Relaxed structures from a DFT study of the gas-phase oxidative addition PtCl2(CO)2 + HCl → PtHCl3(CO)2

They can include metastable forms and fragments. Learned potentials proposed many of the starting structures.

A free molecule (2 C, 3 Cl, 1 H, 2 O and 1 Pt atoms, singlet), relaxed in ωB97X-D3(BJ):
9
pbc="F F F"
Pt 0.034 0.356 0.258
C 1.633 -0.719 0.021
O 2.582 -1.311 -0.086
C -1.371 -0.795 -0.989
O -2.185 -1.282 -1.587
Cl -0.496 -0.924 2.116
Cl -1.727 1.757 0.67
Cl 0.68 1.635 -1.564
H 0.851 1.283 1.162
